Relaxed structures from a DFT study of Mo on S's site in free-standing monolayer MoS2 (2H) under 2% biaxial tension

They can include metastable forms and reference structures, such as a clean host or a free molecule. Learned potentials proposed many of the starting structures, and made any amorphous part.

A slab (Mo37S71, charge +2), relaxed in r2SCAN+rVV10:
108
Lattice="19.4144 0 0 -9.7072 16.8134 0 0 0 19" pbc="T T F"
S 0.009 1.863 7.823
S 3.317 1.832 7.922
S 1.607 4.769 7.897
S -8.018 15.827 7.924
S 7.999 15.84 7.897
S 6.487 1.888 8.035
S 12.956 1.882 8.041
S 16.203 1.886 8
S -1.622 4.642 8
S 4.876 4.674 8.003
S 8.106 4.673 8.043
S 14.567 4.667 8.042
S -3.242 7.454 8.041
S -0.016 7.506 8.005
S 3.246 7.489 8.011
S 6.484 7.474 8.031
S 9.719 7.466 8.046
S -1.632 10.281 8.038
S 1.612 10.286 8.026
S 4.855 10.274 8.027
S 8.095 10.264 8.031
S 11.332 10.259 8.043
S -6.482 13.054 8.036
S -3.243 13.073 8.043
S -0.011 13.084 8.038
S 3.223 13.077 8.026
S 6.462 13.06 8.011
S 9.716 13.056 8.003
S -4.826 15.863 8.02
S -1.618 15.888 8.043
S 1.606 15.889 8.038
S 4.817 15.877 8.006
S 9.717 1.879 8.05
S 11.337 4.671 8.052
S 12.949 7.462 8.052
S -4.858 10.261 8.05
Mo 1.645 2.828 9.315
Mo 9.698 16.778 9.318
Mo 16.176 0.01 9.505
Mo -1.504 2.737 9.504
Mo 4.836 2.817 9.542
Mo -0.011 5.603 9.504
Mo 3.234 5.593 9.515
Mo 1.616 8.407 9.55
Mo 4.853 14.013 9.55
Mo 8.099 14.018 9.515
Mo 11.303 14.019 9.543
Mo -6.467 16.81 9.511
Mo 6.464 0.011 9.572
Mo 9.705 0.009 9.583
Mo 12.943 0.006 9.567
Mo 8.094 2.81 9.585
Mo 11.34 2.806 9.588
Mo 14.598 2.802 9.57
Mo -3.217 5.573 9.57
Mo 6.475 5.606 9.567
Mo 9.716 5.604 9.588
Mo 12.956 5.597 9.591
Mo -1.623 8.404 9.566
Mo 4.856 8.405 9.563
Mo 8.096 8.403 9.575
Mo 11.33 8.399 9.588
Mo 14.565 8.392 9.588
Mo -3.245 11.207 9.583
Mo -0.007 11.211 9.571
Mo 3.235 11.21 9.564
Mo 6.475 11.207 9.563
Mo 9.708 11.205 9.567
Mo 12.938 11.201 9.586
Mo -4.867 14.012 9.572
Mo -1.628 14.017 9.579
Mo 1.613 14.016 9.571
S 1.56 4.584 10.986
S 8.135 15.97 10.988
S 3.126 1.843 11.087
S 16.287 1.847 11.065
S 6.445 1.887 11.1
S 9.714 1.874 11.123
S 12.976 1.867 11.112
S -1.545 4.588 11.064
S 4.833 4.678 11.08
S 8.088 4.677 11.119
S 11.336 4.668 11.129
S 14.589 4.654 11.118
S -3.218 7.445 11.112
S 3.227 7.447 11.077
S 0.002 7.453 11.073
S 6.47 7.472 11.106
S 9.709 7.472 11.124
S 12.95 7.464 11.129
S -4.855 10.266 11.124
S -1.619 10.27 11.111
S 1.618 10.269 11.098
S 4.854 10.275 11.101
S 8.089 10.277 11.106
S 11.318 10.272 11.12
S -6.501 13.09 11.101
S -3.249 13.081 11.115
S -0.004 13.079 11.111
S 3.241 13.081 11.099
S 6.489 13.098 11.077
S 9.69 13.091 11.08
S -4.872 15.89 11.089
S -1.628 15.889 11.115
S 1.622 15.883 11.111
S 4.872 15.888 11.073
S -8.122 15.988 11.09
Mo 0.672 1.481 11.177

A slab (Mo37S71, charge +2, net moment 2 μB), relaxed in r2SCAN+rVV10:
108
Lattice="19.4144 0 0 -9.7072 16.8134 0 0 0 19" pbc="T T F"
S 0.004 1.865 7.773
S 3.316 1.837 7.851
S 16.195 1.881 7.934
S -1.621 4.652 7.933
S 1.608 4.744 7.854
S -0.011 7.498 7.949
S -8.027 15.827 7.855
S -4.812 15.854 7.931
S 4.828 15.876 7.95
S 8.021 15.851 7.855
S 6.483 1.887 7.97
S 9.714 1.877 7.99
S 12.953 1.879 7.983
S 4.867 4.671 7.953
S 8.098 4.673 7.99
S 11.331 4.672 7.997
S 14.563 4.669 7.981
S -3.241 7.459 7.982
S 3.245 7.479 7.961
S 6.479 7.471 7.984
S 9.713 7.469 7.996
S 12.944 7.467 7.997
S -4.859 10.266 7.991
S -1.626 10.277 7.978
S 1.618 10.279 7.972
S 4.859 10.271 7.979
S 8.095 10.269 7.984
S 11.327 10.266 7.99
S -6.484 13.059 7.971
S -3.235 13.067 7.974
S -0.003 13.079 7.977
S 3.232 13.074 7.972
S 6.47 13.065 7.961
S 9.715 13.065 7.954
S -1.608 15.883 7.973
S 1.612 15.885 7.978
Mo 1.635 2.782 9.268
Mo -9.684 16.812 9.274
Mo 16.18 0.013 9.448
Mo -1.522 2.749 9.435
Mo -0.013 5.597 9.447
Mo -6.459 16.806 9.416
Mo 6.469 0.005 9.494
Mo 9.708 0.004 9.517
Mo 12.946 0.004 9.505
Mo 4.831 2.806 9.48
Mo 8.089 2.806 9.523
Mo 11.336 2.804 9.527
Mo 14.594 2.802 9.505
Mo -3.22 5.576 9.505
Mo 3.226 5.585 9.465
Mo 6.469 5.6 9.516
Mo 9.711 5.604 9.532
Mo 12.953 5.599 9.53
Mo -1.62 8.403 9.505
Mo 1.616 8.401 9.494
Mo 4.854 8.401 9.512
Mo 8.092 8.405 9.525
Mo 11.328 8.404 9.532
Mo 14.564 8.397 9.527
Mo -3.24 11.206 9.517
Mo -0.002 11.208 9.51
Mo 3.237 11.208 9.509
Mo 6.476 11.211 9.512
Mo 9.71 11.213 9.516
Mo 12.938 11.208 9.524
Mo -4.859 14.01 9.495
Mo -1.622 14.014 9.51
Mo 1.617 14.013 9.509
Mo 4.858 14.015 9.494
Mo 8.101 14.028 9.464
Mo 11.31 14.03 9.482
S 1.55 4.561 10.932
S 8.148 15.985 10.933
S 3.092 1.822 10.996
S 6.44 1.873 11.031
S 12.975 1.865 11.045
S 16.285 1.853 10.999
S -1.554 4.588 10.999
S 4.825 4.661 11.022
S 14.588 4.655 11.049
S -3.218 7.447 11.045
S 0.001 7.446 11.013
S 3.222 7.439 11.023
S -1.617 10.27 11.045
S 1.618 10.265 11.038
S 4.854 10.274 11.045
S -6.492 13.103 11.032
S -3.246 13.083 11.042
S -0.002 13.078 11.043
S 3.244 13.081 11.038
S 6.493 13.105 11.023
S 9.7 13.106 11.023
S -4.873 15.89 11.003
S -1.629 15.885 11.042
S 1.623 15.881 11.045
S 4.878 15.891 11.014
S -8.125 16.034 11.001
S 9.709 1.868 11.056
S 8.082 4.669 11.06
S 11.334 4.666 11.064
S 6.465 7.468 11.052
S 9.707 7.472 11.066
S 12.951 7.467 11.065
S -4.853 10.273 11.057
S 8.09 10.282 11.052
S 11.322 10.281 11.061
Mo 0.56 1.557 11.227

A slab (Mo37S71, charge +2), relaxed in r2SCAN+rVV10:
108
Lattice="19.4144 0 0 -9.7072 16.8134 0 0 0 19" pbc="T T F"
S 16.029 1.853 7.88
S -1.651 4.869 7.862
S -7.934 15.75 7.862
S 8.002 15.756 7.88
S 3.255 1.869 8.009
S 12.893 1.882 8.031
S 1.629 4.687 8.008
S 11.281 4.667 8.036
S 14.495 4.701 7.99
S 0.019 7.518 8.026
S 9.678 7.455 8.04
S 12.912 7.48 8.013
S -3.265 7.555 7.98
S 8.065 10.237 8.036
S 11.317 10.242 8.013
S -4.843 10.28 8.007
S -1.599 10.301 8.024
S -6.414 13.01 7.98
S 6.459 13.026 8.031
S 9.702 13.004 7.99
S -3.204 13.08 8.025
S -4.805 15.872 8.027
S 4.849 15.876 8.04
S 6.477 1.873 8.052
S 9.691 1.869 8.059
S 4.849 4.667 8.062
S 8.067 4.662 8.058
S 3.243 7.474 8.052
S 6.454 7.456 8.057
S 1.635 10.289 8.05
S 4.847 10.259 8.058
S 0.023 13.09 8.051
S 3.249 13.08 8.056
S -1.597 15.886 8.051
S 1.628 15.888 8.056
S -0.048 1.84 8.251
Mo 17.514 3.013 9.303
Mo 9.749 16.462 9.304
Mo 16.218 0.022 9.519
Mo 14.525 2.823 9.535
Mo -0.011 5.624 9.522
Mo 16.127 5.687 9.49
Mo -1.63 8.429 9.549
Mo 14.543 8.425 9.544
Mo 12.951 11.183 9.544
Mo 11.371 13.924 9.49
Mo -4.84 13.989 9.549
Mo 8.09 13.968 9.535
Mo -6.46 16.793 9.523
Mo 6.485 0 9.584
Mo 9.716 0.005 9.598
Mo 12.957 0.02 9.581
Mo 1.683 2.84 9.575
Mo 4.85 2.79 9.586
Mo 8.078 2.8 9.601
Mo 11.306 2.81 9.589
Mo 3.224 5.608 9.586
Mo 6.459 5.597 9.601
Mo 9.685 5.599 9.587
Mo 12.907 5.618 9.552
Mo 1.626 8.418 9.583
Mo 4.847 8.397 9.6
Mo 8.074 8.389 9.587
Mo 11.308 8.396 9.562
Mo -3.228 11.213 9.56
Mo 0.011 11.219 9.582
Mo 3.245 11.213 9.597
Mo 6.469 11.187 9.588
Mo 9.702 11.169 9.552
Mo -1.603 14.015 9.583
Mo 1.638 14.022 9.594
Mo 4.879 14.012 9.581
Mo -0.404 1.634 10.664
S -1.679 4.711 10.996
S -8.085 15.805 10.996
S 3.201 1.827 11.117
S 6.461 1.858 11.135
S 9.702 1.871 11.137
S 12.949 1.893 11.113
S 16.256 1.9 11.064
S 1.566 4.661 11.117
S 4.837 4.66 11.129
S 8.078 4.667 11.138
S 11.313 4.682 11.118
S 14.544 4.708 11.055
S -3.26 7.5 11.076
S -0.018 7.474 11.083
S 3.223 7.468 11.135
S 6.464 7.463 11.138
S 9.7 7.468 11.12
S 12.931 7.48 11.092
S -4.853 10.274 11.093
S -1.619 10.279 11.104
S 1.619 10.281 11.128
S 4.854 10.268 11.136
S 8.094 10.258 11.118
S 11.326 10.259 11.092
S -6.46 13.041 11.077
S 9.732 13.042 11.055
S -3.233 13.073 11.104
S 0.012 13.083 11.124
S 3.261 13.091 11.129
S 6.497 13.069 11.112
S -4.862 15.863 11.084
S -1.612 15.877 11.129
S 1.643 15.893 11.13
S 4.91 15.911 11.09
S 8.155 15.929 11.064

A slab (Mo37S71, net moment 2 μB), relaxed in r2SCAN+rVV10:
108
Lattice="19.4144 0 0 -9.7072 16.8134 0 0 0 19" pbc="T T F"
S -0.001 1.885 7.769
S -8.021 15.849 7.836
S 8.022 15.848 7.837
S 3.281 1.86 7.858
S 6.487 1.875 7.931
S 9.706 1.873 7.948
S 12.925 1.875 7.931
S 16.131 1.86 7.859
S -1.617 4.696 7.882
S 1.618 4.696 7.882
S 4.861 4.681 7.935
S 14.554 4.68 7.935
S 0.001 7.488 7.935
S -6.471 13.066 7.943
S -3.229 13.063 7.946
S 0 13.068 7.95
S 3.229 13.063 7.947
S 6.472 13.067 7.945
S 9.706 13.079 7.937
S -4.809 15.859 7.905
S -1.605 15.873 7.939
S 1.604 15.873 7.939
S 4.807 15.858 7.905
S 8.092 4.679 7.956
S 11.321 4.679 7.957
S -3.24 7.47 7.952
S 3.241 7.471 7.952
S 6.475 7.479 7.964
S 9.707 7.48 7.968
S 12.94 7.479 7.964
S -4.856 10.27 7.963
S -1.62 10.271 7.955
S 1.62 10.272 7.956
S 4.857 10.271 7.964
S 8.091 10.278 7.966
S 11.323 10.278 7.966
Mo 0.001 0.022 9.259
Mo 1.606 2.765 9.341
Mo 17.808 2.763 9.343
Mo 3.264 0.008 9.4
Mo 16.15 0.006 9.399
Mo 4.849 2.802 9.449
Mo 14.562 2.802 9.449
Mo 0.001 5.593 9.439
Mo 6.481 0 9.462
Mo 9.707 0 9.48
Mo 12.933 0 9.463
Mo 8.088 2.804 9.484
Mo 11.324 2.804 9.484
Mo 3.227 5.584 9.464
Mo 6.469 5.604 9.49
Mo 9.707 5.608 9.499
Mo 12.945 5.604 9.49
Mo 16.189 5.583 9.464
Mo -4.851 8.401 9.499
Mo -1.617 8.399 9.485
Mo 1.617 8.399 9.485
Mo 4.851 8.402 9.499
Mo 8.09 8.412 9.505
Mo 11.325 8.412 9.504
Mo -6.472 11.215 9.497
Mo -3.235 11.205 9.493
Mo 0 11.203 9.491
Mo 3.235 11.205 9.494
Mo 6.473 11.216 9.498
Mo 9.707 11.224 9.495
Mo -8.091 14.038 9.452
Mo -4.849 14.012 9.468
Mo -1.616 14.008 9.482
Mo 1.616 14.008 9.483
Mo 4.849 14.012 9.469
Mo 8.091 14.039 9.454
S 3.163 1.856 10.943
S 16.248 1.856 10.943
S -8.122 16.017 10.92
S 8.123 16.022 10.922
S 6.453 1.866 11.002
S 9.706 1.866 11.02
S 12.959 1.866 11.002
S -1.563 4.57 10.957
S 1.565 4.572 10.958
S 4.836 4.653 11.005
S 8.084 4.666 11.028
S 11.33 4.666 11.028
S 14.578 4.653 11.005
S -3.223 7.442 11.019
S 0.001 7.443 11.005
S 3.223 7.443 11.019
S 6.467 7.468 11.035
S 9.707 7.475 11.04
S 12.947 7.468 11.035
S -4.852 10.276 11.032
S -1.617 10.265 11.026
S 1.617 10.266 11.027
S 4.852 10.276 11.033
S 8.091 10.289 11.036
S 11.324 10.289 11.035
S -6.483 13.111 11.008
S -3.24 13.082 11.018
S 0 13.076 11.022
S 3.239 13.082 11.019
S 6.483 13.111 11.01
S 9.708 13.123 11.002
S -4.861 15.894 10.978
S -1.621 15.881 11.013
S 1.62 15.881 11.013
S 4.86 15.893 10.979
Mo 0.005 1.611 11.231

A slab (Mo37S71), relaxed in r2SCAN+rVV10:
108
Lattice="19.4144 0 0 -9.7072 16.8134 0 0 0 19" pbc="T T F"
S 3.465 1.774 7.847
S 15.951 1.775 7.848
S 6.579 1.835 7.98
S 9.708 1.844 8.005
S 12.836 1.835 7.98
S 4.91 4.705 8.013
S 8.112 4.694 8.022
S 11.302 4.694 8.022
S 14.504 4.705 8.013
S -1.669 4.776 7.993
S 1.668 4.775 7.994
S -4.81 15.831 8.024
S -1.597 15.83 8.022
S 1.598 15.83 8.023
S 4.811 15.832 8.025
S -8.098 15.909 8.05
S 8.099 15.908 8.05
S -3.269 7.486 8.07
S 0 7.468 8.074
S 3.269 7.485 8.07
S 6.49 7.516 8.057
S 9.707 7.518 8.055
S 12.924 7.516 8.057
S -1.622 10.246 8.079
S 1.622 10.246 8.079
S -4.866 10.288 8.079
S 4.866 10.288 8.079
S 8.097 10.318 8.079
S 11.317 10.318 8.079
S -3.229 13.043 8.06
S 0 13.03 8.057
S 3.23 13.043 8.06
S -6.48 13.092 8.07
S 6.48 13.092 8.071
S 9.707 13.122 8.089
S 0 1.992 8.333
Mo 2.022 2.843 9.382
Mo 17.395 2.846 9.382
Mo 3.301 0.013 9.534
Mo 16.115 0.014 9.534
Mo 4.987 2.782 9.496
Mo 8.128 2.797 9.545
Mo 11.288 2.797 9.545
Mo 14.428 2.783 9.496
Mo -3.191 16.794 9.549
Mo 3.192 16.795 9.549
Mo 0 0.008 9.606
Mo -0.001 5.616 9.605
Mo 3.29 5.602 9.577
Mo 6.507 5.625 9.566
Mo 9.707 5.627 9.568
Mo 12.908 5.625 9.566
Mo 16.125 5.604 9.577
Mo -1.626 8.381 9.615
Mo 1.626 8.381 9.615
Mo 4.873 8.421 9.611
Mo 8.098 8.439 9.603
Mo 11.316 8.44 9.602
Mo 14.541 8.421 9.61
Mo -6.477 11.235 9.617
Mo -3.236 11.194 9.613
Mo 0 11.178 9.611
Mo 3.236 11.194 9.613
Mo 6.477 11.235 9.617
Mo 9.707 11.251 9.621
Mo -4.836 13.999 9.592
Mo -1.609 13.983 9.587
Mo 1.61 13.983 9.587
Mo 4.837 13.999 9.592
Mo -8.076 14.059 9.608
Mo 8.076 14.059 9.608
Mo 0 16.789 9.558
Mo 0.002 2.658 10.678
S 3.383 1.871 11.049
S 16.033 1.871 11.048
S 6.538 1.854 11.079
S 9.708 1.853 11.092
S 12.877 1.854 11.079
S -1.625 4.588 11.123
S 1.623 4.587 11.123
S 4.921 4.641 11.075
S 14.494 4.641 11.075
S 8.11 4.669 11.095
S 11.305 4.669 11.095
S -3.265 7.45 11.137
S 3.264 7.449 11.137
S 6.494 7.477 11.131
S 9.707 7.486 11.128
S 12.92 7.477 11.131
S -6.465 13.113 11.147
S -3.225 13.07 11.137
S 0 13.056 11.134
S 3.225 13.07 11.137
S 6.465 13.113 11.147
S 9.707 13.137 11.145
S -4.819 15.886 11.093
S -1.603 15.863 11.105
S 1.604 15.863 11.105
S 4.82 15.886 11.092
S -8.066 15.984 11.129
S 8.066 15.984 11.129
S 0 7.448 11.153
S 1.622 10.25 11.15
S -4.864 10.285 11.152
S -1.621 10.25 11.15
S 4.864 10.284 11.152
S 8.095 10.304 11.152
S 11.32 10.304 11.152

A slab (Mo37S71, net moment 4 μB), relaxed in r2SCAN+rVV10:
108
Lattice="19.4144 0 0 -9.7072 16.8134 0 0 0 19" pbc="T T F"
S 3.291 1.84 7.7
S 16.127 1.841 7.701
S 0.001 1.869 7.699
S -1.628 4.705 7.718
S 1.629 4.707 7.718
S -8.099 15.872 7.744
S 8.101 15.872 7.743
S 6.49 1.866 7.779
S 9.709 1.867 7.794
S 12.928 1.867 7.78
S 4.862 4.678 7.781
S 8.094 4.674 7.799
S 11.322 4.674 7.799
S 14.553 4.678 7.781
S -3.244 7.476 7.795
S 0.001 7.488 7.778
S 3.246 7.475 7.795
S 6.476 7.479 7.807
S 9.708 7.479 7.811
S 12.94 7.478 7.807
S -4.858 10.275 7.809
S -1.62 10.274 7.801
S 1.622 10.274 7.801
S 4.86 10.275 7.809
S 8.093 10.279 7.813
S 11.323 10.279 7.813
S -6.478 13.076 7.8
S -3.234 13.069 7.798
S 0.001 13.07 7.798
S 3.236 13.069 7.798
S 6.48 13.076 7.8
S 9.708 13.079 7.802
S -4.838 15.862 7.773
S -1.611 15.872 7.79
S 1.613 15.872 7.79
S 4.84 15.862 7.773
Mo 0 0.044 9.249
Mo 1.653 2.789 9.179
Mo 17.765 2.788 9.182
Mo 3.231 0.008 9.276
Mo 6.474 -0.002 9.316
Mo 16.185 0.009 9.277
Mo 4.854 2.795 9.297
Mo 8.091 2.8 9.329
Mo 11.326 2.8 9.329
Mo 14.563 2.796 9.298
Mo 0 5.589 9.275
Mo 3.234 5.594 9.312
Mo 6.472 5.603 9.333
Mo 9.708 5.605 9.34
Mo 12.944 5.603 9.333
Mo 16.182 5.594 9.311
Mo -4.853 8.404 9.342
Mo -1.618 8.399 9.328
Mo 1.62 8.399 9.328
Mo 4.854 8.404 9.343
Mo 8.09 8.41 9.348
Mo 11.326 8.41 9.348
Mo -6.474 11.216 9.346
Mo -3.236 11.207 9.34
Mo 0.001 11.204 9.337
Mo 3.237 11.206 9.34
Mo 6.475 11.216 9.346
Mo 9.708 11.218 9.348
Mo -8.096 14.031 9.326
Mo -4.855 14.011 9.327
Mo -1.617 14.008 9.332
Mo 1.619 14.008 9.332
Mo 4.857 14.011 9.327
Mo 8.098 14.032 9.326
Mo 0.001 16.81 9.328
Mo 3.235 16.812 9.317
S 3.172 1.863 10.799
S 16.245 1.862 10.801
S -1.568 4.566 10.808
S 1.567 4.566 10.808
S 4.843 4.654 10.848
S 14.573 4.654 10.849
S 0.001 7.438 10.843
S -4.87 15.893 10.839
S 4.872 15.893 10.839
S -8.119 15.968 10.819
S 8.12 15.969 10.82
S 6.457 1.865 10.852
S 9.708 1.864 10.866
S 12.96 1.865 10.852
S 8.086 4.665 10.871
S 11.329 4.665 10.871
S -3.226 7.45 10.864
S 3.227 7.45 10.864
S 6.469 7.466 10.878
S 9.708 7.471 10.882
S 12.947 7.466 10.878
S -4.852 10.276 10.879
S -1.616 10.264 10.871
S 1.617 10.264 10.871
S 4.854 10.275 10.879
S 8.09 10.282 10.884
S 11.326 10.282 10.884
S -6.478 13.1 10.869
S -3.238 13.081 10.87
S 0.001 13.075 10.87
S 3.239 13.081 10.87
S 6.48 13.1 10.869
S 9.708 13.103 10.871
S -1.622 15.88 10.862
S 1.623 15.88 10.862
Mo 0.005 2.256 11.301

A slab (Mo37S71, charge +1, net moment 1 μB), relaxed in r2SCAN+rVV10:
108
Lattice="19.4144 0 0 -9.7072 16.8134 0 0 0 19" pbc="T T F"
S 0 1.867 7.778
S 3.316 1.839 7.858
S 16.191 1.882 7.943
S -1.625 4.654 7.942
S 1.606 4.751 7.861
S -8.027 15.826 7.862
S -4.81 15.854 7.94
S 8.015 15.85 7.863
S 6.485 1.887 7.978
S 9.715 1.878 7.999
S 12.952 1.88 7.991
S 4.867 4.673 7.962
S 8.099 4.674 7.998
S 11.331 4.672 8.004
S 14.562 4.669 7.989
S -3.243 7.46 7.991
S -0.013 7.501 7.959
S 3.243 7.482 7.971
S 6.478 7.473 7.993
S 9.713 7.469 8.003
S 12.944 7.466 8.004
S -4.859 10.264 7.999
S -1.626 10.278 7.987
S 1.616 10.281 7.982
S 4.856 10.273 7.989
S 8.093 10.269 7.993
S 11.327 10.265 7.998
S -6.483 13.057 7.98
S -3.234 13.065 7.983
S -0.003 13.078 7.986
S 3.229 13.075 7.982
S 6.466 13.065 7.97
S 9.713 13.064 7.962
S -1.607 15.883 7.983
S 1.612 15.885 7.987
S 4.824 15.876 7.959
Mo 1.633 2.787 9.273
Mo -9.689 16.81 9.279
Mo -1.523 2.75 9.444
Mo -6.46 16.806 9.424
Mo 6.47 0.006 9.504
Mo 9.708 0.005 9.528
Mo 12.944 0.004 9.517
Mo 16.177 0.015 9.458
Mo 4.831 2.807 9.488
Mo 8.09 2.807 9.533
Mo 11.336 2.805 9.537
Mo 14.592 2.803 9.516
Mo -3.222 5.577 9.515
Mo -0.016 5.6 9.457
Mo 3.226 5.587 9.475
Mo 6.468 5.602 9.525
Mo 9.711 5.604 9.542
Mo 12.952 5.599 9.54
Mo -1.622 8.404 9.517
Mo 1.615 8.403 9.507
Mo 4.852 8.402 9.524
Mo 8.092 8.405 9.535
Mo 11.327 8.403 9.542
Mo 14.563 8.396 9.537
Mo -3.24 11.206 9.528
Mo -0.003 11.209 9.522
Mo 3.236 11.209 9.522
Mo 6.474 11.211 9.523
Mo 9.708 11.213 9.525
Mo 12.938 11.207 9.534
Mo -4.86 14.009 9.505
Mo -1.622 14.013 9.521
Mo 1.616 14.014 9.522
Mo 4.855 14.015 9.506
Mo 8.099 14.027 9.474
Mo 11.309 14.03 9.49
S 1.549 4.563 10.94
S 8.146 15.985 10.942
S 3.09 1.825 11.002
S 6.44 1.874 11.041
S 16.282 1.855 11.012
S -1.557 4.589 11.012
S 4.824 4.662 11.033
S -0.001 7.448 11.027
S 3.221 7.441 11.037
S -6.494 13.102 11.042
S 6.491 13.105 11.036
S 9.699 13.106 11.033
S -4.873 15.89 11.011
S 4.875 15.892 11.027
S -8.128 16.033 11.007
S 9.71 1.869 11.069
S 12.974 1.867 11.06
S 8.083 4.671 11.072
S 11.333 4.667 11.078
S 14.586 4.656 11.064
S -3.22 7.447 11.06
S 6.465 7.469 11.065
S 9.707 7.473 11.078
S 12.949 7.467 11.078
S -4.854 10.272 11.07
S -1.618 10.269 11.06
S 1.616 10.267 11.053
S 4.853 10.275 11.059
S 8.089 10.282 11.065
S 11.321 10.28 11.072
S -3.247 13.083 11.055
S -0.003 13.079 11.058
S 3.242 13.082 11.053
S -1.628 15.886 11.054
S 1.623 15.882 11.06
Mo 0.55 1.562 11.222

A slab (Mo37S71, charge +1, net moment 3 μB), relaxed in r2SCAN+rVV10:
108
Lattice="19.4144 0 0 -9.7072 16.8134 0 0 0 19" pbc="T T F"
S 3.287 1.831 7.787
S 16.125 1.829 7.785
S 0.001 1.861 7.759
S -1.629 4.73 7.802
S 1.632 4.73 7.8
S -8.102 15.866 7.827
S 8.101 15.865 7.826
S 6.485 1.869 7.865
S 9.706 1.87 7.877
S 12.927 1.869 7.863
S 4.863 4.679 7.863
S 8.094 4.674 7.88
S 11.322 4.674 7.881
S 14.554 4.679 7.863
S -3.253 7.477 7.874
S 0.001 7.504 7.852
S 3.254 7.48 7.871
S 6.48 7.477 7.884
S 9.708 7.476 7.889
S 12.936 7.477 7.886
S -4.862 10.275 7.886
S -1.624 10.277 7.876
S 1.623 10.278 7.875
S 4.862 10.276 7.884
S 8.093 10.275 7.889
S 11.322 10.275 7.89
S -6.48 13.073 7.878
S -3.237 13.069 7.876
S -0.001 13.073 7.875
S 3.235 13.069 7.874
S 6.48 13.073 7.876
S 9.707 13.071 7.877
S -4.839 15.86 7.856
S -1.614 15.875 7.87
S 1.611 15.874 7.869
S 4.836 15.858 7.853
Mo 17.785 2.804 9.248
Mo -0.001 0.039 9.331
Mo 1.631 2.808 9.251
Mo 3.229 0.001 9.36
Mo 6.471 -0.001 9.4
Mo 16.182 -0.001 9.358
Mo 4.845 2.796 9.382
Mo 8.088 2.802 9.413
Mo 11.326 2.802 9.413
Mo 14.567 2.795 9.38
Mo 0.003 5.612 9.352
Mo 3.241 5.604 9.394
Mo 6.473 5.604 9.414
Mo 9.708 5.605 9.422
Mo 12.943 5.603 9.415
Mo 16.177 5.6 9.397
Mo -1.621 8.403 9.405
Mo 1.623 8.405 9.404
Mo 4.859 8.408 9.42
Mo 8.092 8.408 9.426
Mo 11.324 8.408 9.427
Mo 14.556 8.406 9.422
Mo -3.239 11.206 9.417
Mo 0 11.205 9.413
Mo 3.239 11.207 9.416
Mo 6.476 11.213 9.422
Mo 9.707 11.213 9.425
Mo 12.938 11.213 9.423
Mo -4.857 14.008 9.407
Mo -1.619 14.009 9.411
Mo 1.618 14.008 9.41
Mo 4.856 14.007 9.405
Mo 8.099 14.025 9.405
Mo 11.315 14.026 9.406
Mo -0.001 16.811 9.41
Mo 3.235 16.811 9.398
S 3.163 1.854 10.881
S 6.453 1.866 10.936
S 9.707 1.865 10.949
S 12.96 1.865 10.935
S 16.248 1.852 10.876
S -1.554 4.599 10.905
S 1.566 4.601 10.901
S 4.847 4.656 10.931
S 14.568 4.653 10.931
S -3.233 7.459 10.944
S 0.002 7.456 10.922
S 3.234 7.461 10.942
S -1.618 10.268 10.949
S 1.618 10.268 10.948
S -6.48 13.094 10.948
S -3.239 13.079 10.949
S 0 13.075 10.948
S 3.238 13.079 10.947
S 6.479 13.094 10.947
S -4.87 15.888 10.923
S -1.623 15.88 10.944
S 1.622 15.88 10.943
S 4.868 15.886 10.921
S -8.122 15.955 10.896
S 8.12 15.953 10.895
S 8.087 4.667 10.954
S 11.328 4.666 10.954
S 6.472 7.469 10.958
S 9.707 7.471 10.963
S 12.943 7.468 10.96
S -4.856 10.277 10.958
S 4.856 10.278 10.957
S 8.09 10.279 10.962
S 11.324 10.279 10.963
S 9.707 13.094 10.95
Mo -0.014 2.483 11.241
